Monoclinic SrAgAuSnS4 from first principles

SrAgAuSnS4 was derived from SrAu2SnS4 (I222; itself a constructed crystal) by replacing 50% of the Au by Ag in an ordered pattern.

We optimised the atoms and lattice with plane-wave r2SCAN in VASP, keeping the symmetry. For comparison we relaxed it with the hybrid HSE06 (VASP) and PBEsol (VASP).

Computing times, on virtual CPUs of a shared Intel Xeon server
Method | k-points | One run
r2SCAN (VASP) | 5×5×5 | not given
PBEsol (VASP) | 5×5×5 | not given
r2SCAN+D3(BJ) (GPAW) | 5×5×5 | 3 min on 8 CPUs
r2SCAN0 (VASP) | 3×3×3 | not given
HSE06 (VASP) | 3×3×3 | not given
One run is the wall time to compute the 8-atom cell from scratch, at fixed geometry with those k-points, plus any analysis of its bands, orbitals and charges, which differs between methods. Semilocal runs correct the energies, forces and stresses of r2SCAN0 (VASP) and HSE06 (VASP) for a coarse k-mesh, and a single run's time leaves them out.

The formation energy's elemental references include the S8 molecule. The HSE06 k-mesh is coarse, which can put its gap about 0.05 eV off.

Property | r2SCAN | HSE06 | PBEsol
Band gap (eV) | 0.80 | 1.60 | 0.21
Formation energy (eV/atom) | −0.853 | −0.792 | −0.718
Volume per atom (Å³) | 25.01 | 25.51 | 23.83
Bulk modulus (GPa) | 33 | n/a | 36

In r2SCAN the gap is indirect; the valence edge is mainly S p and Ag d. In GPAW, PBEsol gives a band gap of 0.12 eV (while in VASP it gives 0.21 eV). r2SCAN0 typically makes a semiconductor's gap 0.7 eV too wide. The hybrid r2SCAN0 in the program VASP disagrees on the band gap, giving 2.35 eV.

At 0 K, PBEsol finds no imaginary vibration at the zone centre, though the machine-learned potential PET-OMat-S+D3(BJ) finds a vibration that is very soft or unstable. Its r2SCAN energy of mixing from SrAu2SnS4 and SrAg2SnS4 in the I222 structure is +4 meV/atom.

The crystal is monoclinic (C2). Its primitive cell in POSCAR format:
SrAgAuSnS4
1.0
-3.2018 3.8792 3.6586
3.5825 -3.8792 3.9608
3.2018 3.8792 -3.6586
S Sr Sn Ag Au
4 1 1 1 1
Direct
0.137 0.0392 0.5312
0.5135 0.6276 0.4871
0.8595 0.3724 0.8859
0.492 0.9608 0.0978
0.999 0 0.999
0.502 0 0.502
0.312 0.5 0.812
0.6851 0.5 0.1851